Relaxed structures from a DFT study of Zn on Al's site near the interface of amorphous Al2O3 on amorphous InGaZnO4

They can include metastable forms and reference structures, such as a clean host or a free molecule. Learned potentials proposed many of the starting structures, and made any amorphous part.

A periodic cell (Al51Ga20In20O158Zn21, net moment 1 μB), relaxed in r2SCAN:
270
Lattice="11 0 0 0 11 0 0 0 25.6374" pbc="T T T"
O 7.57 9.483 0.207
O 0.272 9.91 0.222
Ga 8.298 3.756 0.31
In 2.562 3.946 0.496
Zn 6.952 0.255 0.682
Zn 3.545 0.541 0.681
O 5.708 7.188 0.673
In 9.405 9.085 1.038
Ga 5.683 5.297 1.079
O 8.966 5.325 1.106
In 3.571 7.512 1.072
O 1.381 7.719 1.13
O 5.824 3.22 1.173
In 10.945 6.139 1.18
O 3.828 5.386 1.308
O 3.06 2.198 1.642
O 9.075 2.656 1.6
Zn 10.978 2.878 1.63
O 3.335 9.807 1.583
O 0.394 0.956 1.729
Zn 1.456 9.647 1.83
O 0.923 4.45 2.178
O 5.814 0.277 2.344
O 8.777 10.603 2.438
O 9.624 7.547 2.524
Ga 5.789 2.11 2.572
O 6.378 5.537 2.867
Zn 8.434 5.813 2.962
Ga 10.35 0.296 3.078
O 4.283 7.688 3.079
Ga 2.822 2.016 3.438
Zn 8.845 2.872 3.501
O 0.383 9.723 3.483
In 4.255 9.867 3.482
O 1.02 6.697 3.678
O 7.155 2.083 3.812
O 4.577 2.67 3.883
Zn 4.965 4.684 3.971
Ga 1.308 4.856 3.971
Ga 10.719 7.977 3.957
O 2.883 0.346 4.141
In 7.357 10.91 4.108
Zn 2.845 7.101 4.237
O 9.35 4.54 4.257
In 6.014 7.307 4.284
O 1.617 2.991 4.382
O 10.096 1.462 4.477
O 3.177 5.176 4.549
O 6.008 9.373 4.455
O 7.917 6.871 4.975
Zn 1.578 10.184 5.03
O 2.918 8.815 5.093
O 8.756 10.052 5.443
Ga 5.675 2.413 5.503
O 6.14 4.218 5.533
Zn 0.098 2.957 5.674
O 10.636 8.113 5.756
O 6.548 0.878 5.914
O 0.825 4.909 5.89
In 8.269 4.973 5.961
O 5.024 6.799 6.1
In 2.764 4.043 6.372
In 9.746 0.536 6.464
O 4.098 2.321 6.574
In 8.653 8.221 6.561
Zn 0.262 6.532 6.74
O 0.806 10.745 6.726
In 3.839 8.279 6.895
O 9.694 2.62 7.022
Zn 2.693 0.925 7.096
O 1.462 2.546 7.211
Zn 5.614 5.355 7.347
O 4.079 10.384 7.276
O 9.381 6.284 7.386
O 1.708 7.679 7.602
In 6.304 10.797 7.623
O 7.007 8.783 7.722
O 7.418 4.405 7.777
Ga 0.799 9.296 7.907
O 3.946 4.494 8.038
O 8.396 0.393 8.104
In 8.045 2.524 8.493
O 6.031 1.894 8.626
Ga 4.357 2.699 8.552
O 10.092 9.041 8.609
In 0.192 3.045 8.815
Zn 8.49 5.486 9.039
O 4.158 8.292 8.984
O 3.287 1.159 9.095
O 5.922 6.056 9.224
Ga 3.843 10.191 9.2
O 1.931 9.759 9.363
O 10.923 1.1 9.528
Zn 2.275 7.585 9.562
In 6.29 8.107 9.566
O 9.372 3.752 9.677
O 5.67 10.385 9.692
In 9.338 10.882 9.937
Zn 1.632 0.531 10.11
O 1.54 3.922 10.133
Ga 9.978 7.883 10.124
O 8.336 7.034 10.215
Ga 4.7 5.263 10.323
O 4.473 3.403 10.391
O 0.508 6.949 10.374
Zn 6.049 1.198 10.498
O 8.017 1.428 10.557
O 3.223 6.402 10.768
Ga 2.826 3.063 11.215
O 9.791 9.365 11.281
O 2.156 1.44 11.686
In 9.079 2.763 11.725
In 1.244 5.458 11.669
O 6.021 8.348 11.668
O 3.53 9.366 11.802
Ga 4.334 7.499 11.941
O 5.447 5.843 12.009
Zn 7.443 6.44 12.018
O 5.309 1.021 12.227
O 10.697 3.887 12.361
O 8.179 4.615 12.392
Zn 5.324 10.098 12.374
O 2.781 4.268 12.585
O 10.163 1.112 12.714
Ga 0.976 1.248 13.059
Ga 9.913 8.962 13.078
O 8.418 7.763 13.247
Ga 2.431 9.159 13.287
Zn 4.366 4.886 13.446
O 0.668 8.327 13.362
O 3.375 7.38 13.489
Ga 5.952 1.934 13.63
O 7.829 2.185 13.684
O 0.534 5.703 13.677
O 5.856 3.728 13.87
O 1.611 10.768 13.896
Al 7.695 4.063 14.038
O 6.379 10.1 14.13
Al 0.025 4.103 14.214
O 0.954 2.581 14.277
Ga 7.191 8.472 14.396
O 9.534 9.984 14.548
Al 0.711 7.1 14.666
In 9.333 1.091 14.758
O 9.372 3.867 14.913
O 7.32 5.543 14.957
O 3.172 9.257 15.102
O 4.164 5.696 15.334
Al 3.729 7.535 15.312
O 5.35 1.426 15.352
O 5.744 7.617 15.352
Al 2.001 10.463 15.645
O 2.049 6.809 15.721
O 10.327 7.439 15.66
Al 6.21 10.917 15.705
O 3.095 3.413 15.808
Zn 8.834 6.323 15.841
Al 5.834 5.748 15.91
Al 1.415 2.557 16.049
O 0.707 4.312 16.028
Al 2.502 5.077 16.064
Al 9.831 9.081 16.099
O 7.858 0.343 16.218
O 8.06 8.494 16.158
O 2.268 1.041 16.277
O 10.527 1.903 16.419
Al 4.62 2.756 16.381
O 0.482 9.788 16.358
Al 9.71 3.52 16.737
O 5.748 4.101 16.768
O 5.547 9.771 16.857
Al 6.519 8.205 17.027
O 8.027 2.788 17.301
O 8.9 5.067 17.305
O 3.966 7.682 17.32
O 6.612 6.392 17.463
Al 7.253 4.337 17.673
O 2.736 10.197 17.672
Al 7.905 1.132 17.799
O 2.529 5.224 17.842
O 4.323 1.934 17.905
Al 4.184 9.329 17.861
O 1.547 2.59 18.045
Al 2.657 1.081 18.121
Al 0.988 9.615 18.053
Al 2.725 6.892 18.329
O 10.341 3.487 18.518
O 1.363 7.977 18.533
O 10.149 9.106 18.48
Al 1.164 4.314 18.628
O 6.498 0.528 18.669
Al 10.913 1.788 18.688
O 0.883 0.21 18.843
O 9.346 0.808 18.758
O 6.817 8.516 18.765
O 0.125 5.751 18.861
Al 9.46 5.05 19.19
Al 7.217 6.772 19.195
Al 10.691 7.441 19.238
O 7.434 4.745 19.391
O 8.954 6.836 19.367
Al 5.127 1.524 19.466
O 4.563 9.352 19.64
Al 9.476 10.288 19.651
Al 6.393 9.977 19.817
O 3.351 0.906 19.87
O 3.441 6.757 19.947
O 1.877 4.249 20.338
O 5.941 6.41 20.393
O 0.462 1.909 20.469
O 5.972 2.807 20.466
O 8.003 10.209 20.541
Al 0.986 0.188 20.726
Al 6.144 4.633 20.806
Al 4.837 7.778 20.753
O 5.563 0.363 20.889
O 9.78 4.705 20.928
O 2.095 9.766 20.854
Al 3.775 10.502 20.945
O 0.128 7.485 20.968
Al 2.944 5.485 21.058
O 10.465 10.336 21.068
Al 1.302 3.014 21.482
O 6.196 8.804 21.476
O 4.367 4.582 21.644
Al 6.59 1.668 21.826
Al 0.051 5.795 21.794
Al 1.672 8.172 21.767
O 3.612 8.224 22.023
O 8.262 2.343 22.247
O 1.816 6.279 22.16
Al 7.589 9.63 22.157
O 7.187 4.854 22.315
Al 8.874 4.199 22.378
O 0.998 0.454 22.541
O 2.69 2.454 22.5
O 0.434 3.981 22.64
O 3.868 10.936 22.764
Al 4.136 3.375 22.922
Al 10.607 10.231 22.868
O 6.981 0.112 23.026
O 9.06 9.08 22.997
O 5.607 2.411 23.134
O 9.78 5.95 23.07
Al 2.466 0.853 23.311
O 0.762 8.844 23.268
O 5.024 6.427 23.638
Al 4.143 7.896 23.646
Al 6.582 5.754 23.722
Al 9.276 7.462 23.763
Al 5.344 10.823 23.755
Al 8.697 1.726 23.87
O 9.991 0.532 24.18
O 9.308 3.549 24.203
O 7.579 7.165 24.199
Al 0.094 3.94 24.332
O 5.352 9.117 24.259
O 4.048 3.475 24.689
O 2.821 8.041 24.767
O 2.144 0.535 24.97
Al 5.705 2.643 25.026
Al 1.038 8.385 25.008
O 6.694 4.607 25.111
O 5.191 0.811 25.235
O 7.497 1.956 25.182
O 0.984 5.153 25.221
O 10.263 7.656 25.227
Al 6.553 8.217 25.207
O 0.578 2.576 25.337
Al 0.434 0.742 25.493

A periodic cell (Al51Ga20In20O158Zn21, charge -1), relaxed in r2SCAN:
270
Lattice="11 0 0 0 11 0 0 0 25.6374" pbc="T T T"
O 7.598 9.479 0.24
O 0.297 9.908 0.238
Ga 8.293 3.736 0.3
In 2.581 3.937 0.494
Zn 6.889 0.238 0.631
O 5.724 7.168 0.646
Zn 3.622 0.518 0.704
Ga 5.702 5.285 1.082
O 8.973 5.32 1.054
In 3.593 7.509 1.092
O 1.401 7.703 1.127
In 9.433 9.091 1.094
O 5.883 3.231 1.174
In 10.96 6.127 1.167
O 3.845 5.383 1.312
O 3.095 2.201 1.622
O 9.068 2.649 1.592
O 3.367 9.752 1.561
O 0.419 0.947 1.742
Zn 10.971 2.862 1.653
Zn 1.499 9.637 1.836
O 5.642 0.312 2.166
O 0.917 4.439 2.182
O 9.686 7.501 2.529
Ga 5.809 2.084 2.56
O 8.853 10.513 2.599
O 6.407 5.55 2.869
Zn 8.451 5.777 2.915
Ga 10.43 0.288 3.136
O 4.371 7.702 3.095
Ga 2.879 1.999 3.417
In 4.383 9.891 3.427
Zn 8.839 2.824 3.506
O 0.459 9.696 3.499
O 1.13 6.685 3.683
O 7.158 1.962 3.812
O 4.621 2.663 3.884
Ga 10.804 7.933 3.949
Zn 5.013 4.688 4.004
Ga 1.34 4.83 3.967
O 2.953 0.312 4.083
O 9.29 4.53 4.217
Zn 2.947 7.093 4.291
In 6.106 7.357 4.292
O 1.665 2.95 4.363
O 6.177 9.441 4.368
In 7.613 10.938 4.389
O 10.072 1.49 4.45
O 3.209 5.151 4.56
O 7.979 6.928 5.023
Zn 1.682 10.146 5.01
O 3.057 8.815 5.13
Ga 5.702 2.365 5.52
O 6.181 4.168 5.53
Zn 0.081 2.761 5.635
O 10.722 8.061 5.739
O 0.786 4.806 5.846
O 8.924 10.157 5.812
In 8.268 4.996 5.939
O 6.651 0.915 6.07
O 5.102 6.777 6.084
In 2.738 3.947 6.323
O 4.099 2.249 6.547
Zn 0.315 6.453 6.696
In 8.757 8.217 6.662
O 0.986 10.667 6.75
In 3.972 8.265 6.937
In 9.929 0.392 7.137
Zn 2.744 0.833 7.106
O 9.693 2.526 7.119
O 1.445 2.455 7.166
Zn 5.611 5.323 7.363
O 9.442 6.236 7.361
O 4.181 10.349 7.371
O 1.831 7.542 7.56
O 6.997 8.762 7.739
O 7.431 4.443 7.771
Ga 0.916 9.141 7.824
In 6.362 10.809 7.786
O 3.927 4.453 7.97
O 10.17 8.932 8.397
O 8.339 0.386 8.536
In 7.994 2.575 8.543
Ga 4.309 2.683 8.527
O 5.988 1.918 8.649
In 0.184 3.065 8.758
Zn 8.524 5.546 9.004
O 4.198 8.248 9.04
O 3.263 1.138 9.096
O 10.859 1.001 9.274
O 5.891 6.002 9.261
O 1.944 9.68 9.344
Ga 3.861 10.132 9.303
Zn 2.257 7.5 9.543
In 6.319 8.061 9.583
O 9.407 3.861 9.655
O 5.655 10.418 9.846
Zn 1.569 0.485 9.974
O 1.582 3.939 9.985
Ga 9.965 7.981 10.015
O 8.329 7.094 10.17
O 0.438 6.949 10.324
O 4.432 3.372 10.386
Ga 4.662 5.237 10.369
In 9.303 0.321 10.526
Zn 5.923 1.354 10.56
O 7.852 1.839 10.701
O 3.157 6.36 10.779
Ga 2.753 3.034 11.159
O 9.776 9.43 11.2
O 2.01 1.422 11.567
In 1.116 5.369 11.586
In 8.995 3.22 11.739
O 6.008 8.275 11.687
O 3.54 9.373 11.748
Ga 4.273 7.474 11.94
Zn 7.372 6.537 12.043
O 5.335 5.83 12.052
O 5.189 1.009 12.268
O 10.866 3.709 12.292
Zn 5.373 10.083 12.31
O 10.051 1.072 12.477
O 2.692 4.205 12.555
O 8.01 4.802 12.616
Ga 0.85 1.307 12.959
Ga 9.893 9.012 12.996
O 8.407 7.864 13.202
O 0.655 8.379 13.225
Ga 2.417 9.241 13.223
Zn 4.261 4.83 13.435
O 3.287 7.442 13.484
O 0.474 5.683 13.615
Ga 5.841 1.925 13.667
O 7.707 2.199 13.691
O 1.553 10.827 13.828
O 5.702 3.7 13.952
Al 10.978 4.046 14.085
O 6.362 10.103 14.124
Al 7.57 4.039 14.165
O 0.811 2.471 14.355
Ga 7.214 8.485 14.421
O 9.594 10.1 14.449
Al 0.73 7.134 14.476
In 9.267 1.209 14.723
O 9.384 3.644 14.878
O 3.085 9.291 15.091
O 4.082 5.73 15.312
Al 3.646 7.564 15.299
O 5.792 7.565 15.327
O 5.294 1.418 15.41
O 7.254 5.128 15.474
O 10.378 7.491 15.543
Al 1.899 10.501 15.58
O 1.953 6.8 15.679
Al 6.206 10.925 15.705
O 3.014 3.408 15.811
Al 9.819 9.114 15.939
O 0.642 4.393 16.019
Al 5.715 5.768 15.991
Al 1.363 2.533 16.091
Al 2.485 5.087 16.05
O 8.082 8.676 16.132
O 7.843 0.431 16.195
O 2.222 1.019 16.306
Al 4.567 2.784 16.43
O 0.423 9.826 16.382
O 10.54 1.896 16.562
Al 9.646 3.47 16.747
Zn 10.581 6.092 16.771
O 5.558 9.739 16.84
O 5.521 4.173 16.992
Al 6.624 8.228 17.023
O 7.979 2.864 17.259
O 9.033 5.095 17.316
O 3.905 7.683 17.273
Al 7.275 4.536 17.382
O 6.578 6.461 17.51
O 2.729 10.18 17.736
Al 7.877 1.204 17.787
O 2.473 5.247 17.836
Al 4.188 9.32 17.839
O 4.272 1.887 17.919
Al 2.633 1.046 18.143
O 1.562 2.609 18.061
Al 0.968 9.617 18.071
Al 2.725 6.903 18.347
O 1.342 7.961 18.524
Al 10.898 1.79 18.647
O 10.358 3.503 18.569
O 10.19 9.13 18.628
O 6.488 0.544 18.652
Al 1.153 4.292 18.665
O 0.081 5.807 18.708
O 0.871 0.227 18.847
O 9.307 0.855 18.773
O 6.887 8.559 18.773
Al 9.381 5.018 19.21
Al 7.231 6.79 19.195
O 7.46 4.778 19.287
Al 10.668 7.493 19.331
O 8.967 6.842 19.434
Al 5.118 1.531 19.46
O 4.587 9.341 19.628
Al 9.476 10.355 19.687
Al 6.411 10.002 19.805
O 3.318 0.906 19.912
O 3.447 6.771 19.956
O 6.006 2.805 20.44
O 1.82 4.324 20.368
O 5.958 6.419 20.389
O 0.48 1.925 20.467
O 8.001 10.268 20.566
Al 1.008 0.208 20.732
Al 6.191 4.628 20.721
Al 4.868 7.789 20.758
O 5.561 0.369 20.88
O 9.827 4.717 20.933
O 2.086 9.748 20.853
Al 3.772 10.486 20.94
O 0.191 7.425 21.006
Al 2.97 5.505 21.08
O 10.468 10.385 21.103
Al 1.315 3.014 21.491
O 6.22 8.81 21.481
O 4.383 4.57 21.598
Al 6.61 1.676 21.804
Al 1.71 8.173 21.801
Al 0.109 5.761 21.86
O 3.641 8.249 22.026
O 8.288 2.339 22.232
O 1.877 6.281 22.228
Al 7.612 9.636 22.16
O 7.218 4.859 22.267
Al 8.895 4.191 22.37
O 2.712 2.47 22.501
O 1.035 0.467 22.552
O 0.461 3.982 22.662
O 3.876 10.929 22.753
Al 4.164 3.394 22.905
Al 10.634 10.249 22.886
O 7 0.118 23.021
O 9.081 9.078 22.998
O 5.639 2.442 23.106
O 9.809 5.944 23.097
Al 2.5 0.868 23.327
O 0.783 8.852 23.281
O 5.044 6.421 23.585
Al 6.602 5.749 23.684
Al 4.169 7.891 23.651
Al 5.357 10.814 23.72
Al 9.295 7.463 23.775
Al 8.712 1.714 23.859
O 10.014 0.531 24.185
O 9.322 3.535 24.19
O 7.594 7.16 24.188
O 5.383 9.116 24.261
Al 0.1 3.925 24.351
O 4.071 3.495 24.674
O 2.845 8.03 24.767
O 2.184 0.54 24.989
Al 5.73 2.666 24.998
Al 1.06 8.383 25.021
O 6.699 4.592 25.068
O 5.192 0.836 25.16
O 7.509 1.948 25.163
O 1.003 5.142 25.22
O 10.275 7.668 25.241
Al 6.587 8.214 25.212
O 0.59 2.567 25.353
Al 0.473 0.737 25.514

A periodic cell (Al51Ga20In20O158Zn21, charge -1), relaxed in r2SCAN:
270
Lattice="11 0 0 0 11 0 0 0 25.6374" pbc="T T T"
O 7.58 9.491 0.238
O 0.274 9.916 0.237
Ga 8.281 3.746 0.306
In 2.563 3.946 0.501
Zn 6.874 0.249 0.62
Zn 3.593 0.523 0.689
O 5.711 7.185 0.657
Ga 5.688 5.298 1.092
O 8.967 5.323 1.066
In 3.577 7.517 1.083
O 1.383 7.71 1.118
In 9.414 9.092 1.092
O 5.86 3.23 1.177
In 10.948 6.133 1.153
O 3.831 5.392 1.313
O 3.078 2.199 1.618
O 9.053 2.652 1.596
Zn 10.956 2.871 1.642
O 3.354 9.761 1.558
O 0.404 0.957 1.739
Zn 1.484 9.639 1.827
O 5.654 0.305 2.175
O 0.913 4.445 2.17
O 9.679 7.505 2.531
Ga 5.808 2.08 2.559
O 8.851 10.519 2.594
O 6.407 5.55 2.872
Zn 8.455 5.778 2.932
Ga 10.429 0.287 3.139
O 4.366 7.704 3.087
Ga 2.878 1.995 3.414
In 4.376 9.887 3.422
Zn 8.841 2.815 3.515
O 0.457 9.696 3.498
O 1.131 6.689 3.674
O 7.157 1.962 3.813
O 4.621 2.66 3.882
Ga 10.8 7.932 3.949
Zn 5.024 4.679 4.009
Ga 1.35 4.837 3.955
O 2.952 0.312 4.09
O 9.303 4.519 4.225
O 1.664 2.958 4.347
Zn 2.948 7.093 4.281
In 6.103 7.348 4.294
O 6.165 9.428 4.369
In 7.597 10.921 4.366
O 10.079 1.472 4.474
O 3.218 5.152 4.549
O 7.979 6.913 5.027
Zn 1.682 10.133 5.009
O 3.059 8.808 5.132
Ga 5.715 2.357 5.513
O 6.194 4.161 5.533
Zn 0.087 2.805 5.619
O 10.725 8.055 5.74
O 0.807 4.819 5.841
O 8.923 10.133 5.776
In 8.284 4.985 5.951
O 6.652 0.896 6.054
O 5.103 6.769 6.087
In 2.759 3.951 6.313
O 4.112 2.247 6.539
Zn 0.328 6.457 6.705
In 8.768 8.21 6.672
O 0.986 10.659 6.745
In 3.966 8.253 6.94
In 9.937 0.428 7.033
Zn 2.759 0.83 7.088
O 1.463 2.459 7.146
O 9.702 2.553 7.088
Zn 5.628 5.319 7.366
O 9.455 6.226 7.368
O 4.19 10.338 7.363
O 1.832 7.55 7.576
O 7.443 4.432 7.784
O 7.012 8.753 7.751
In 6.371 10.797 7.774
Ga 0.913 9.153 7.852
O 3.942 4.447 7.968
O 10.177 8.904 8.431
O 8.37 0.37 8.467
In 8.022 2.559 8.536
Ga 4.327 2.678 8.522
O 6.007 1.91 8.635
In 0.224 3.061 8.745
Zn 8.547 5.52 9.017
O 4.208 8.244 9.044
O 3.28 1.136 9.074
O 10.885 0.992 9.225
O 5.905 6.007 9.258
Ga 3.869 10.13 9.292
O 1.956 9.688 9.354
O 9.457 3.835 9.638
Zn 2.279 7.487 9.556
In 6.332 8.059 9.597
O 5.661 10.414 9.845
Zn 1.588 0.508 9.958
O 1.596 3.945 10.009
Ga 9.985 7.941 10.043
O 8.342 7.067 10.181
In 9.331 0.236 10.439
O 4.452 3.369 10.386
Ga 4.693 5.23 10.371
O 0.474 6.937 10.359
Zn 5.962 1.355 10.544
O 7.896 1.785 10.659
O 3.19 6.345 10.791
Ga 2.776 3.051 11.173
O 9.771 9.374 11.237
O 2.068 1.42 11.56
In 1.142 5.373 11.639
In 9.12 3.105 11.697
O 6.027 8.288 11.71
O 3.537 9.353 11.752
Ga 4.305 7.465 11.945
Zn 7.412 6.479 12.028
O 5.382 5.817 12.053
O 5.267 1.034 12.272
O 10.082 1.027 12.335
O 10.948 3.676 12.337
Zn 5.342 10.104 12.281
O 8.076 4.71 12.453
O 2.724 4.193 12.6
Ga 0.846 1.268 12.893
Ga 9.9 8.977 13.042
Ga 2.407 9.177 13.229
O 8.407 7.807 13.251
O 0.644 8.338 13.33
Zn 4.32 4.81 13.447
O 3.327 7.419 13.48
O 0.418 5.697 13.639
Ga 5.973 1.908 13.666
O 7.845 2.198 13.731
O 1.559 10.801 13.777
O 5.812 3.693 13.951
Al 7.637 4.084 14.049
Al 10.994 4.042 14.136
O 6.361 10.125 14.117
O 0.586 2.303 14.374
Ga 7.129 8.481 14.361
O 9.556 10.082 14.482
Al 0.668 7.087 14.611
In 9.369 1.179 14.785
O 9.346 3.871 14.924
O 7.282 5.546 15.001
O 3.086 9.282 15.085
O 4.117 5.703 15.313
Al 3.66 7.551 15.297
O 5.706 7.629 15.342
O 5.353 1.417 15.387
Al 1.902 10.504 15.53
O 10.291 7.487 15.606
O 3.055 3.38 15.745
O 1.993 6.794 15.683
Al 6.225 10.918 15.712
Zn 8.835 6.328 15.793
O 0.715 4.277 15.919
Al 5.779 5.77 15.912
Al 2.463 5.058 16.022
Al 9.79 9.134 16.018
Al 1.354 2.53 16.063
O 8.032 8.546 16.116
O 7.875 0.36 16.229
O 2.216 1.021 16.271
O 0.43 9.834 16.338
Al 4.597 2.767 16.361
O 10.472 1.917 16.582
Al 9.659 3.551 16.756
O 5.687 4.136 16.799
O 5.527 9.773 16.848
Al 6.514 8.225 17.011
O 7.981 2.832 17.312
O 8.883 5.111 17.303
O 3.912 7.695 17.288
O 6.584 6.418 17.464
Al 7.215 4.394 17.664
O 2.717 10.218 17.727
Al 7.882 1.167 17.803
O 2.484 5.226 17.805
Al 4.154 9.337 17.843
O 4.283 1.952 17.892
O 1.534 2.613 18.03
Al 0.965 9.644 18.032
Al 2.628 1.083 18.115
Al 2.68 6.896 18.301
O 10.33 3.541 18.528
O 1.334 7.998 18.501
O 10.143 9.141 18.512
Al 10.869 1.811 18.635
Al 1.145 4.325 18.647
O 6.465 0.549 18.651
O 0.842 0.237 18.831
O 9.295 0.853 18.8
O 6.806 8.54 18.753
O 0.122 5.784 18.88
Al 9.448 5.088 19.193
Al 7.202 6.802 19.194
Al 10.677 7.481 19.24
Al 5.099 1.551 19.449
O 7.421 4.785 19.387
O 8.94 6.869 19.369
O 4.549 9.366 19.63
Al 9.462 10.323 19.659
Al 6.373 10.002 19.802
O 3.323 0.938 19.872
O 3.415 6.771 19.92
O 1.876 4.26 20.337
O 0.446 1.94 20.448
O 5.962 2.833 20.444
O 5.921 6.437 20.387
O 7.981 10.217 20.532
Al 0.963 0.222 20.714
Al 4.813 7.801 20.74
Al 6.132 4.659 20.798
O 2.07 9.787 20.846
O 5.545 0.389 20.874
O 9.764 4.737 20.93
Al 3.748 10.525 20.922
Al 2.931 5.508 21.047
O 0.112 7.517 20.972
O 10.442 10.377 21.082
Al 1.294 3.022 21.477
O 6.171 8.825 21.475
O 4.355 4.607 21.631
Al 6.58 1.694 21.806
Al 0.035 5.821 21.792
Al 1.656 8.197 21.765
O 3.591 8.23 22.016
O 1.799 6.295 22.149
Al 7.578 9.639 22.145
O 8.256 2.357 22.234
O 7.182 4.877 22.305
Al 8.867 4.212 22.376
O 0.993 0.486 22.536
O 2.684 2.475 22.505
O 0.419 3.989 22.632
O 3.849 10.941 22.739
Al 4.128 3.405 22.916
Al 10.6 10.257 22.872
O 6.971 0.127 23.004
O 9.047 9.095 22.994
O 5.608 2.456 23.108
O 9.776 5.972 23.077
Al 2.463 0.869 23.314
O 0.755 8.87 23.273
O 5.019 6.439 23.618
Al 4.139 7.907 23.64
Al 6.576 5.77 23.718
Al 5.331 10.827 23.71
Al 9.27 7.483 23.77
Al 8.695 1.734 23.856
O 9.988 0.54 24.18
O 9.303 3.553 24.192
O 7.573 7.18 24.198
Al 0.091 3.933 24.327
O 5.356 9.131 24.256
O 4.05 3.505 24.683
O 2.82 8.046 24.761
O 2.155 0.539 24.976
Al 5.706 2.672 25.005
Al 1.037 8.397 25.011
O 6.684 4.609 25.093
O 5.171 0.842 25.158
O 7.488 1.96 25.159
O 0.992 5.147 25.205
O 10.255 7.677 25.235
Al 6.559 8.233 25.214
O 0.568 2.574 25.341
Al 0.447 0.744 25.508
